Relaxed structures: LiTiNO

In LiTiNO, every Ti atom was replaced by V, Zr or Sn. Each began in the structure of LiTiNO, and the atoms and the lattice relaxed within its symmetry.

LiTiNO (Pmmn), relaxed in PBEsol (VASP):
{"group": "Pmmn", "origin": 2, "cell": {"a": 2.948, "b": 4.049, "c": 6.011}, "sites": [["Li", "2a", 0.25, 0.25, 0.8877], ["N", "2b", 0.25, 0.75, 0.3973], ["O", "2b", 0.25, 0.75, 0.8542], ["Ti", "2a", 0.25, 0.25, 0.3666]]}

LiVNO (Pmmn), relaxed in r2SCAN (VASP):
{"group": "Pmmn", "origin": 2, "cell": {"a": 2.849, "b": 3.943, "c": 5.938}, "sites": [["Li", "2a", 0.25, 0.25, 0.9029], ["N", "2b", 0.25, 0.75, 0.3819], ["O", "2b", 0.25, 0.75, 0.8468], ["V", "2a", 0.25, 0.25, 0.3842]]}

LiZrNO (Pmmn), unstable to distortion according to a learned potential, relaxed in PBEsol (VASP):
{"group": "Pmmn", "origin": 2, "cell": {"a": 3.2, "b": 4.302, "c": 6.258}, "sites": [["Li", "2a", 0.25, 0.25, 0.8827], ["N", "2b", 0.25, 0.75, 0.4006], ["O", "2b", 0.25, 0.75, 0.8672], ["Zr", "2a", 0.25, 0.25, 0.3556]]}

LiSnNO (Pmmn), relaxed in r2SCAN (VASP):
{"group": "Pmmn", "origin": 2, "cell": {"a": 3.15, "b": 4.292, "c": 6.294}, "sites": [["Li", "2a", 0.25, 0.25, 0.8927], ["N", "2b", 0.25, 0.75, 0.3987], ["O", "2b", 0.25, 0.75, 0.869], ["Sn", "2a", 0.25, 0.25, 0.3586]]}

LiSnNO (Pmmn), held on the lattice of LiTiNO, relaxed in PBEsol (VASP):
{"group": "Pmmn", "origin": 2, "cell": {"a": 2.948, "b": 4.049, "c": 6.011}, "sites": [["Li", "2a", 0.25, 0.25, 0.889], ["N", "2b", 0.25, 0.75, 0.39], ["O", "2b", 0.25, 0.75, 0.8919], ["Sn", "2a", 0.25, 0.25, 0.3471]]}

LiSnNO (Pmmn), held on the lattice of LiTiNO, relaxed in r2SCAN (VASP):
{"group": "Pmmn", "origin": 2, "cell": {"a": 2.964, "b": 4.067, "c": 6.027}, "sites": [["Li", "2a", 0.25, 0.25, 0.8893], ["N", "2b", 0.25, 0.75, 0.3906], ["O", "2b", 0.25, 0.75, 0.8889], ["Sn", "2a", 0.25, 0.25, 0.348]]}
